Relaxed surfaces of Fe3B2O6 (Pnnm)

Miller indices refer to the conventional cell with roughly a = 4.6 Å, b = 5.5 Å, c = 8.6 Å. A slab's termination, or an adsorbate's site, needn't be the most stable one. Unless it was free, the lattice is the bulk crystal's, which may come from another functional.

A (011) slab with H2O added as an adsorbate (16 B, 24 Fe, 2 H and 49 O atoms), relaxed in r2SCAN+U with the first 28 atoms held:
91
Lattice="9.1954 0 0 0 10.2229 0 0 0 22.117" pbc="T T F"
O 0.566 1.406 5.979
O 5.164 1.406 5.978
O 3.605 5.001 6.034
O 8.203 5.002 6.036
O 1.726 6.518 5.978
O 6.323 6.517 5.979
O 3.284 10.113 6.035
O 7.882 10.112 6.036
B -0.001 0.186 6.268
B 4.597 0.186 6.267
Fe 4.556 3.246 6.27
Fe 9.154 3.247 6.271
B 2.293 5.297 6.267
B 6.89 5.297 6.268
Fe 2.333 8.358 6.27
Fe 6.93 8.358 6.271
O 1.494 4.41 6.995
O 6.091 4.41 6.996
O 0.799 9.522 6.997
O 5.396 9.521 6.996
Fe 2.167 0.985 7.365
Fe 6.764 0.985 7.364
Fe 0.126 6.097 7.365
Fe 4.722 6.096 7.365
O 3.563 2.57 7.931
O 8.161 2.569 7.931
O 3.327 7.681 7.931
O 7.924 7.68 7.931
B 4.316 1.677 8.697
B 8.913 1.676 8.7
B 2.576 6.788 8.699
B 7.168 6.791 8.699
O 1.062 1.827 8.891
O 5.659 1.84 8.89
Fe 6.865 3.806 8.946
O 1.233 6.954 8.896
O 5.824 6.964 8.895
Fe 0.028 8.918 8.948
Fe 4.632 8.926 8.946
Fe 2.255 3.805 8.989
O 3.631 0.544 9.11
O 8.228 0.544 9.113
O 3.263 5.659 9.111
O 7.845 5.659 9.107
O 0.92 4.267 10.456
O 5.52 4.257 10.487
O 1.348 9.342 10.502
O 5.938 9.382 10.51
Fe 2.296 0.984 10.637
Fe 4.566 6.105 10.644
Fe 9.186 6.108 10.642
Fe 6.962 1.01 10.682
O 3.506 2.944 10.747
O 8.106 2.974 10.714
O 3.379 8.049 10.722
O 7.97 8.09 10.724
B 4.849 3.113 10.904
B 0.26 3.155 10.914
B 2.035 8.214 10.92
B 6.625 8.247 10.903
O 0.991 2.235 11.675
O 5.624 2.235 11.663
O 1.293 7.328 11.704
O 5.862 7.342 11.659
Fe 6.974 3.871 12.182
Fe 4.491 8.933 12.231
Fe 9.104 8.973 12.235
O 3.147 0.395 12.61
Fe 2.547 3.324 12.565
O 8.374 5.605 12.574
O 7.741 0.448 12.658
O 3.591 5.282 12.751
B 2.339 9.731 13.34
Fe 4.77 1.492 13.356
B 4.605 4.588 13.425
Fe 2.292 6.675 13.357
Fe 6.852 6.76 13.352
B 6.97 9.747 13.354
Fe 0.118 1.635 13.505
B 8.978 4.741 13.454
O 5.874 5.06 13.515
O 8.463 3.5 13.611
O 2.916 8.509 13.634
O 7.553 8.536 13.644
O 1.03 10.01 13.57
O 5.639 9.968 13.586
O 4.282 3.314 13.816
O 0.938 5.183 14.132
O 1.688 2.767 14.353
H 1.319 4.338 14.533
H 2.361 2.442 14.955

A (011) slab with H2O added as an adsorbate (16 B, 24 Fe, 2 H and 49 O atoms), relaxed in r2SCAN+U with the first 28 atoms held:
91
Lattice="9.1954 0 0 0 10.2229 0 0 0 22.117" pbc="T T F"
O 0.566 1.406 5.979
O 5.164 1.406 5.978
O 3.605 5.001 6.034
O 8.203 5.002 6.036
O 1.726 6.518 5.978
O 6.323 6.517 5.979
O 3.284 10.113 6.035
O 7.882 10.112 6.036
B -0.001 0.186 6.268
B 4.597 0.186 6.267
Fe 4.556 3.246 6.27
Fe 9.154 3.247 6.271
B 2.293 5.297 6.267
B 6.89 5.297 6.268
Fe 2.333 8.358 6.27
Fe 6.93 8.358 6.271
O 1.494 4.41 6.995
O 6.091 4.41 6.996
O 0.799 9.522 6.997
O 5.396 9.521 6.996
Fe 2.167 0.985 7.365
Fe 6.764 0.985 7.364
Fe 0.126 6.097 7.365
Fe 4.722 6.096 7.365
O 3.563 2.57 7.931
O 8.161 2.569 7.931
O 3.327 7.681 7.931
O 7.924 7.68 7.931
B 4.313 1.677 8.705
B 8.914 1.68 8.703
B 2.574 6.788 8.697
B 7.171 6.789 8.699
O 1.062 1.843 8.896
O 5.657 1.837 8.898
Fe 2.253 3.803 8.945
O 1.23 6.95 8.89
O 5.827 6.956 8.891
Fe 6.86 3.806 8.95
Fe 0.03 8.921 8.952
Fe 4.626 8.927 8.956
O 3.624 0.549 9.12
O 8.229 0.549 9.117
O 3.256 5.653 9.107
O 7.855 5.657 9.108
O 0.951 4.245 10.515
O 5.546 4.253 10.491
O 1.346 9.359 10.493
O 5.949 9.377 10.514
Fe 4.569 6.107 10.649
Fe 2.313 0.987 10.684
Fe 6.949 1.006 10.686
O 3.52 2.952 10.724
O 8.111 2.958 10.72
Fe 9.162 6.114 10.655
O 3.384 8.075 10.708
O 7.975 8.078 10.718
B 0.256 3.115 10.934
B 4.865 3.123 10.908
B 2.04 8.231 10.903
B 6.632 8.238 10.91
O 1 2.222 11.701
O 5.619 2.243 11.69
O 1.296 7.335 11.673
O 5.874 7.336 11.665
Fe 2.385 3.847 12.194
Fe 4.507 8.925 12.243
Fe 7.009 3.823 12.256
Fe 9.091 8.917 12.252
O 3.104 0.362 12.648
O 3.765 5.46 12.599
O 8.372 5.555 12.585
O 7.763 0.442 12.678
Fe 4.645 1.538 13.327
B 9.145 4.655 13.327
Fe 2.264 6.664 13.349
Fe 6.832 6.672 13.342
B 4.555 4.595 13.357
B 2.348 9.646 13.37
B 6.939 9.754 13.353
Fe 0.153 1.507 13.459
O 8.565 3.459 13.627
O 1.274 4.933 13.585
O 5.862 4.901 13.589
O 2.981 8.45 13.644
O 7.47 8.512 13.612
O 1.034 9.859 13.614
O 5.621 10.044 13.565
O 3.969 3.375 13.684
H 2.436 2.644 14.611
O 1.564 2.329 14.924
H 1.093 3.161 15.072

A (011) slab with H2O added as an adsorbate (16 B, 24 Fe, 2 H and 49 O atoms), relaxed in r2SCAN+U with the first 28 atoms held:
91
Lattice="9.1954 0 0 0 10.2229 0 0 0 22.117" pbc="T T F"
O 0.566 1.406 5.979
O 5.164 1.406 5.978
O 3.605 5.001 6.034
O 8.203 5.002 6.036
O 1.726 6.518 5.978
O 6.323 6.517 5.979
O 3.284 10.113 6.035
O 7.882 10.112 6.036
B -0.001 0.186 6.268
B 4.597 0.186 6.267
Fe 4.556 3.246 6.27
Fe 9.154 3.247 6.271
B 2.293 5.297 6.267
B 6.89 5.297 6.268
Fe 2.333 8.358 6.27
Fe 6.93 8.358 6.271
O 1.494 4.41 6.995
O 6.091 4.41 6.996
O 0.799 9.522 6.997
O 5.396 9.521 6.996
Fe 2.167 0.985 7.365
Fe 6.764 0.985 7.364
Fe 0.126 6.097 7.365
Fe 4.722 6.096 7.365
O 3.563 2.57 7.931
O 8.161 2.569 7.931
O 3.327 7.681 7.931
O 7.924 7.68 7.931
B 4.314 1.678 8.705
B 8.913 1.679 8.702
B 2.574 6.789 8.699
B 7.172 6.789 8.7
O 1.061 1.843 8.896
O 5.658 1.839 8.898
Fe 2.256 3.805 8.944
O 1.23 6.951 8.891
O 5.828 6.954 8.892
Fe 6.862 3.805 8.95
Fe 0.028 8.92 8.95
Fe 4.625 8.926 8.955
O 3.625 0.549 9.117
O 8.228 0.547 9.111
O 3.257 5.655 9.109
O 7.857 5.657 9.109
O 0.954 4.247 10.512
O 5.554 4.256 10.493
O 1.34 9.362 10.493
O 5.941 9.37 10.51
Fe 2.315 0.991 10.677
Fe 6.955 0.995 10.689
O 3.528 2.956 10.72
O 8.118 2.957 10.725
Fe 4.569 6.107 10.651
Fe 9.16 6.11 10.659
O 3.373 8.074 10.716
O 7.966 8.068 10.713
B 0.264 3.111 10.928
B 4.872 3.126 10.907
B 2.028 8.233 10.906
B 6.624 8.233 10.908
O 1.016 2.229 11.701
O 5.624 2.246 11.691
O 1.279 7.341 11.676
O 5.868 7.335 11.671
Fe 2.396 3.847 12.192
Fe 4.492 8.926 12.247
Fe 9.076 8.946 12.237
Fe 7.017 3.811 12.258
O 3.106 0.374 12.633
O 7.749 0.413 12.633
O 3.769 5.474 12.609
O 8.378 5.518 12.605
Fe 4.65 1.537 13.325
B 9.164 4.633 13.348
Fe 2.255 6.673 13.344
Fe 6.845 6.671 13.337
B 6.934 9.746 13.334
B 4.564 4.604 13.356
B 2.326 9.69 13.362
Fe 0.171 1.57 13.499
O 1.286 4.928 13.593
O 5.874 4.902 13.585
O 2.925 8.48 13.645
O 7.472 8.507 13.616
O 1.01 9.944 13.591
O 5.616 10.035 13.563
O 3.984 3.38 13.677
O 8.588 3.427 13.658
H 2.514 2.763 14.612
O 1.71 2.344 14.98
H 1.222 3.103 15.322

A (011) slab with NH3 added as an adsorbate (16 B, 24 Fe, 3 H, 1 N and 48 O atoms), relaxed in r2SCAN+U with the first 28 atoms held:
92
Lattice="9.1954 0 0 0 10.2229 0 0 0 22.117" pbc="T T F"
O 0.566 1.406 5.979
O 5.164 1.406 5.978
O 3.605 5.001 6.034
O 8.203 5.002 6.036
O 1.726 6.518 5.978
O 6.323 6.517 5.979
O 3.284 10.113 6.035
O 7.882 10.112 6.036
B -0.001 0.186 6.268
B 4.597 0.186 6.267
Fe 4.556 3.246 6.27
Fe 9.154 3.247 6.271
B 2.293 5.297 6.267
B 6.89 5.297 6.268
Fe 2.333 8.358 6.27
Fe 6.93 8.358 6.271
O 1.494 4.41 6.995
O 6.091 4.41 6.996
O 0.799 9.522 6.997
O 5.396 9.521 6.996
Fe 2.167 0.985 7.365
Fe 6.764 0.985 7.364
Fe 0.126 6.097 7.365
Fe 4.722 6.096 7.365
O 3.563 2.57 7.931
O 8.161 2.569 7.931
O 3.327 7.681 7.931
O 7.924 7.68 7.931
B 4.312 1.676 8.701
B 8.91 1.673 8.699
B 2.573 6.791 8.701
B 7.175 6.789 8.705
O 1.059 1.834 8.894
O 5.655 1.836 8.895
Fe 2.264 3.808 8.946
Fe 6.867 3.814 8.949
O 1.231 6.955 8.9
O 5.83 6.951 8.896
Fe 0.035 8.915 8.962
Fe 4.623 8.919 8.952
O 3.623 0.545 9.109
O 8.225 0.542 9.107
O 3.258 5.656 9.101
O 7.864 5.662 9.121
O 0.951 4.25 10.486
O 5.554 4.253 10.491
O 1.325 9.344 10.537
O 5.93 9.367 10.498
Fe 2.313 0.986 10.657
Fe 6.917 0.992 10.656
O 3.522 2.958 10.711
O 8.113 2.961 10.71
Fe 4.557 6.11 10.654
Fe 9.183 6.111 10.676
O 3.366 8.069 10.727
O 7.961 8.072 10.732
B 0.262 3.121 10.899
B 4.864 3.124 10.9
B 2.022 8.212 10.949
B 6.616 8.238 10.914
O 1.01 2.233 11.675
O 5.616 2.237 11.68
O 1.293 7.318 11.729
O 5.859 7.353 11.688
Fe 2.404 3.825 12.226
Fe 6.997 3.822 12.233
Fe 4.457 8.934 12.249
Fe 9.077 8.914 12.264
O 3.087 0.429 12.606
O 7.689 0.376 12.606
O 3.774 5.472 12.555
O 8.375 5.482 12.613
Fe 0.014 1.554 13.325
Fe 4.624 1.568 13.333
B 4.575 4.621 13.312
B 9.162 4.581 13.342
Fe 6.863 6.67 13.319
B 6.891 9.725 13.348
B 2.3 9.762 13.345
Fe 2.293 6.649 13.494
O 8.564 3.374 13.64
O 1.275 4.852 13.582
O 5.88 4.934 13.573
O 2.879 8.559 13.65
O 0.984 10.043 13.588
O 5.58 10.03 13.586
O 4.014 3.409 13.661
O 7.459 8.507 13.658
N 3.02 6.186 15.539
H 3.286 5.207 15.591
H 3.816 6.753 15.809
H 2.3 6.337 16.235

A (011) slab with NH3 added as an adsorbate (16 B, 24 Fe, 3 H, 1 N and 48 O atoms), relaxed in r2SCAN+U with the first 28 atoms held:
92
Lattice="9.1954 0 0 0 10.2229 0 0 0 22.117" pbc="T T F"
O 0.566 1.406 5.979
O 5.164 1.406 5.978
O 3.605 5.001 6.034
O 8.203 5.002 6.036
O 1.726 6.518 5.978
O 6.323 6.517 5.979
O 3.284 10.113 6.035
O 7.882 10.112 6.036
B -0.001 0.186 6.268
B 4.597 0.186 6.267
Fe 4.556 3.246 6.27
Fe 9.154 3.247 6.271
B 2.293 5.297 6.267
B 6.89 5.297 6.268
Fe 2.333 8.358 6.27
Fe 6.93 8.358 6.271
O 1.494 4.41 6.995
O 6.091 4.41 6.996
O 0.799 9.522 6.997
O 5.396 9.521 6.996
Fe 2.167 0.985 7.365
Fe 6.764 0.985 7.364
Fe 0.126 6.097 7.365
Fe 4.722 6.096 7.365
O 3.563 2.57 7.931
O 8.161 2.569 7.931
O 3.327 7.681 7.931
O 7.924 7.68 7.931
B 4.306 1.673 8.708
B 8.908 1.669 8.696
B 2.572 6.788 8.698
B 7.173 6.793 8.708
O 1.056 1.829 8.89
O 5.652 1.822 8.908
Fe 2.255 3.807 8.926
Fe 6.869 3.812 8.945
O 1.23 6.958 8.906
O 5.828 6.958 8.897
Fe 0.031 8.916 8.962
Fe 4.624 8.921 8.955
O 3.612 0.542 9.109
O 8.219 0.545 9.113
O 3.255 5.65 9.084
O 7.863 5.669 9.126
O 5.54 4.25 10.436
O 0.92 4.249 10.46
O 1.318 9.339 10.547
O 5.933 9.381 10.504
Fe 4.585 6.092 10.645
Fe 2.295 0.991 10.653
Fe 6.903 1.018 10.666
O 3.514 2.936 10.697
O 8.07 2.98 10.724
Fe 9.169 6.116 10.689
O 3.366 8.075 10.731
O 7.964 8.08 10.738
B 0.221 3.126 10.89
B 4.847 3.155 10.901
B 6.617 8.252 10.925
B 2.025 8.215 10.956
O 0.976 2.238 11.655
O 5.593 2.311 11.738
O 5.864 7.371 11.704
O 1.308 7.316 11.752
Fe 2.373 3.883 12.103
Fe 6.945 3.891 12.268
Fe 4.444 8.909 12.264
Fe 9.081 8.929 12.266
O 3.743 5.372 12.41
O 7.661 0.395 12.601
O 3.071 0.466 12.617
O 8.412 5.492 12.639
Fe 4.653 1.51 13.296
Fe 9.185 1.577 13.32
Fe 6.893 6.682 13.338
B 6.897 9.721 13.348
B 9.174 4.564 13.364
Fe 2.355 6.652 13.448
B 2.283 9.792 13.353
O 1.305 4.772 13.587
B 4.441 4.97 13.613
O 5.845 5.009 13.554
O 5.577 9.993 13.595
O 0.966 10.078 13.587
O 8.527 3.38 13.657
O 7.49 8.522 13.66
O 2.864 8.595 13.65
O 3.959 3.385 13.847
H 3.266 3.367 14.516
N 3.787 5.769 14.805
H 4.45 6.399 15.243
H 3.386 5.218 15.556

A (011) slab with NH3 added as an adsorbate (16 B, 24 Fe, 3 H, 1 N and 48 O atoms), relaxed in r2SCAN+U with the first 28 atoms held:
92
Lattice="9.1954 0 0 0 10.2229 0 0 0 22.117" pbc="T T F"
O 0.566 1.406 5.979
O 5.164 1.406 5.978
O 3.605 5.001 6.034
O 8.203 5.002 6.036
O 1.726 6.518 5.978
O 6.323 6.517 5.979
O 3.284 10.113 6.035
O 7.882 10.112 6.036
B -0.001 0.186 6.268
B 4.597 0.186 6.267
Fe 4.556 3.246 6.27
Fe 9.154 3.247 6.271
B 2.293 5.297 6.267
B 6.89 5.297 6.268
Fe 2.333 8.358 6.27
Fe 6.93 8.358 6.271
O 1.494 4.41 6.995
O 6.091 4.41 6.996
O 0.799 9.522 6.997
O 5.396 9.521 6.996
Fe 2.167 0.985 7.365
Fe 6.764 0.985 7.364
Fe 0.126 6.097 7.365
Fe 4.722 6.096 7.365
O 3.563 2.57 7.931
O 8.161 2.569 7.931
O 3.327 7.681 7.931
O 7.924 7.68 7.931
B 4.312 1.676 8.702
B 8.911 1.674 8.699
B 2.573 6.791 8.701
B 7.175 6.79 8.706
O 1.059 1.834 8.894
O 5.656 1.837 8.895
Fe 2.263 3.808 8.945
Fe 6.867 3.814 8.949
O 1.23 6.955 8.899
O 5.83 6.951 8.896
Fe 0.035 8.916 8.961
Fe 4.623 8.919 8.951
O 3.623 0.545 9.109
O 8.225 0.542 9.109
O 3.258 5.657 9.101
O 7.863 5.663 9.122
O 0.951 4.251 10.486
O 5.552 4.254 10.491
O 1.324 9.345 10.536
O 5.929 9.368 10.498
Fe 2.313 0.987 10.657
Fe 6.916 0.994 10.656
O 3.521 2.957 10.71
O 8.112 2.963 10.71
Fe 4.556 6.11 10.655
Fe 9.183 6.112 10.676
O 3.364 8.07 10.727
O 7.96 8.073 10.733
B 0.261 3.124 10.899
B 4.863 3.125 10.901
B 2.021 8.215 10.949
B 6.615 8.24 10.915
O 1.009 2.235 11.675
O 5.615 2.239 11.682
O 1.291 7.321 11.73
O 5.857 7.355 11.688
Fe 2.404 3.826 12.224
Fe 6.996 3.824 12.234
Fe 4.454 8.936 12.25
Fe 9.075 8.918 12.263
O 3.085 0.432 12.606
O 7.686 0.379 12.606
O 3.773 5.476 12.557
O 8.372 5.484 12.614
Fe 0.012 1.557 13.325
Fe 4.621 1.57 13.333
B 4.573 4.624 13.314
B 9.158 4.583 13.343
Fe 6.862 6.672 13.317
B 6.888 9.727 13.346
B 2.298 9.764 13.347
Fe 2.287 6.65 13.494
O 8.56 3.377 13.643
O 1.273 4.853 13.577
O 5.877 4.938 13.577
O 2.875 8.561 13.648
O 0.981 10.047 13.587
O 5.577 10.032 13.585
O 4.011 3.412 13.663
O 7.456 8.51 13.657
N 3.039 6.183 15.529
H 3.169 5.176 15.599
H 3.927 6.633 15.734
H 2.392 6.452 16.263

A (011) slab with NH3 added as an adsorbate (16 B, 24 Fe, 3 H, 1 N and 48 O atoms), relaxed in r2SCAN+U with the first 28 atoms held:
92
Lattice="9.1954 0 0 0 10.2229 0 0 0 22.117" pbc="T T F"
O 0.566 1.406 5.979
O 5.164 1.406 5.978
O 3.605 5.001 6.034
O 8.203 5.002 6.036
O 1.726 6.518 5.978
O 6.323 6.517 5.979
O 3.284 10.113 6.035
O 7.882 10.112 6.036
B -0.001 0.186 6.268
B 4.597 0.186 6.267
Fe 4.556 3.246 6.27
Fe 9.154 3.247 6.271
B 2.293 5.297 6.267
B 6.89 5.297 6.268
Fe 2.333 8.358 6.27
Fe 6.93 8.358 6.271
O 1.494 4.41 6.995
O 6.091 4.41 6.996
O 0.799 9.522 6.997
O 5.396 9.521 6.996
Fe 2.167 0.985 7.365
Fe 6.764 0.985 7.364
Fe 0.126 6.097 7.365
Fe 4.722 6.096 7.365
O 3.563 2.57 7.931
O 8.161 2.569 7.931
O 3.327 7.681 7.931
O 7.924 7.68 7.931
B 4.312 1.676 8.702
B 8.911 1.674 8.699
B 2.573 6.791 8.701
B 7.175 6.79 8.706
O 1.059 1.834 8.894
O 5.656 1.837 8.895
Fe 2.263 3.808 8.945
Fe 6.867 3.814 8.949
O 1.23 6.955 8.899
O 5.83 6.951 8.895
Fe 0.035 8.916 8.961
Fe 4.623 8.919 8.951
O 3.623 0.545 9.109
O 8.225 0.543 9.109
O 3.258 5.657 9.101
O 7.863 5.663 9.122
O 0.951 4.252 10.485
O 5.553 4.254 10.492
O 1.325 9.345 10.537
O 5.93 9.368 10.497
Fe 2.313 0.987 10.657
Fe 6.917 0.994 10.656
O 3.522 2.957 10.71
O 8.112 2.964 10.711
Fe 4.556 6.109 10.654
Fe 9.183 6.112 10.676
O 3.364 8.07 10.728
O 7.96 8.074 10.732
B 0.261 3.124 10.899
B 4.864 3.125 10.901
B 6.615 8.24 10.914
B 2.021 8.214 10.951
O 1.009 2.236 11.675
O 5.616 2.239 11.682
O 1.291 7.32 11.731
O 5.858 7.355 11.687
Fe 2.405 3.827 12.222
Fe 6.996 3.824 12.236
Fe 4.455 8.935 12.25
Fe 9.076 8.918 12.263
O 3.085 0.432 12.606
O 7.687 0.38 12.606
O 3.775 5.474 12.555
O 8.373 5.484 12.614
Fe 0.013 1.558 13.325
Fe 4.622 1.569 13.333
B 4.574 4.623 13.315
B 9.16 4.584 13.343
Fe 6.864 6.672 13.316
B 6.889 9.728 13.346
B 2.297 9.765 13.345
Fe 2.294 6.652 13.493
O 8.562 3.377 13.644
O 1.275 4.854 13.576
O 5.878 4.938 13.58
O 2.875 8.562 13.648
O 0.981 10.048 13.588
O 5.578 10.031 13.583
O 4.012 3.411 13.662
O 7.457 8.51 13.656
N 3.064 6.149 15.516
H 3.061 5.135 15.583
H 4.01 6.47 15.689
H 2.488 6.506 16.268

A (011) slab (16 B, 24 Fe and 48 O atoms), relaxed in r2SCAN+U with the first 28 atoms held:
88
Lattice="9.1954 0 0 0 10.2229 0 0 0 22.117" pbc="T T F"
O 0.566 1.406 5.979
O 5.164 1.406 5.978
O 3.605 5.001 6.034
O 8.203 5.002 6.036
O 1.726 6.518 5.978
O 6.323 6.517 5.979
O 3.284 10.113 6.035
O 7.882 10.112 6.036
B -0.001 0.186 6.268
B 4.597 0.186 6.267
Fe 4.556 3.246 6.27
Fe 9.154 3.247 6.271
B 2.293 5.297 6.267
B 6.89 5.297 6.268
Fe 2.333 8.358 6.27
Fe 6.93 8.358 6.271
O 1.494 4.41 6.995
O 6.091 4.41 6.996
O 0.799 9.522 6.997
O 5.396 9.521 6.996
Fe 2.167 0.985 7.365
Fe 6.764 0.985 7.364
Fe 0.126 6.097 7.365
Fe 4.722 6.096 7.365
O 3.563 2.57 7.931
O 8.161 2.569 7.931
O 3.327 7.681 7.931
O 7.924 7.68 7.931
B 4.314 1.678 8.702
B 8.912 1.678 8.702
B 2.575 6.79 8.702
B 7.172 6.789 8.702
O 1.061 1.84 8.894
O 5.658 1.84 8.894
O 1.231 6.952 8.894
O 5.829 6.951 8.894
Fe 2.265 3.808 8.951
Fe 6.862 3.808 8.952
Fe 0.026 8.92 8.952
Fe 4.625 8.92 8.951
O 3.628 0.547 9.111
O 8.226 0.546 9.111
O 3.261 5.658 9.11
O 7.859 5.657 9.111
O 0.963 4.252 10.504
O 5.56 4.253 10.503
O 1.329 9.364 10.505
O 5.927 9.364 10.502
Fe 2.327 0.991 10.664
Fe 6.923 0.991 10.664
O 3.53 2.958 10.72
O 8.128 2.958 10.72
Fe 4.563 6.102 10.664
Fe 9.161 6.102 10.664
O 3.359 8.07 10.721
O 7.957 8.07 10.72
B 0.276 3.12 10.913
B 4.874 3.121 10.913
B 2.015 8.232 10.914
B 6.613 8.233 10.913
O 1.028 2.23 11.684
O 5.626 2.23 11.684
O 1.263 7.341 11.684
O 5.861 7.342 11.684
Fe 2.424 3.815 12.249
Fe 7.022 3.815 12.249
Fe 4.465 8.926 12.25
Fe 9.063 8.926 12.25
O 3.097 0.389 12.62
O 7.695 0.388 12.618
O 3.792 5.5 12.618
O 8.389 5.5 12.619
Fe 0.033 1.553 13.345
Fe 4.632 1.553 13.345
B 4.591 4.613 13.346
B 9.189 4.613 13.347
Fe 2.258 6.664 13.344
Fe 6.855 6.664 13.344
B 2.297 9.725 13.347
B 6.896 9.724 13.346
O 4.024 3.393 13.637
O 8.622 3.393 13.637
O 1.306 4.91 13.579
O 5.904 4.909 13.579
O 2.863 8.504 13.636
O 7.462 8.504 13.636
O 0.985 10.021 13.581
O 5.583 10.021 13.579
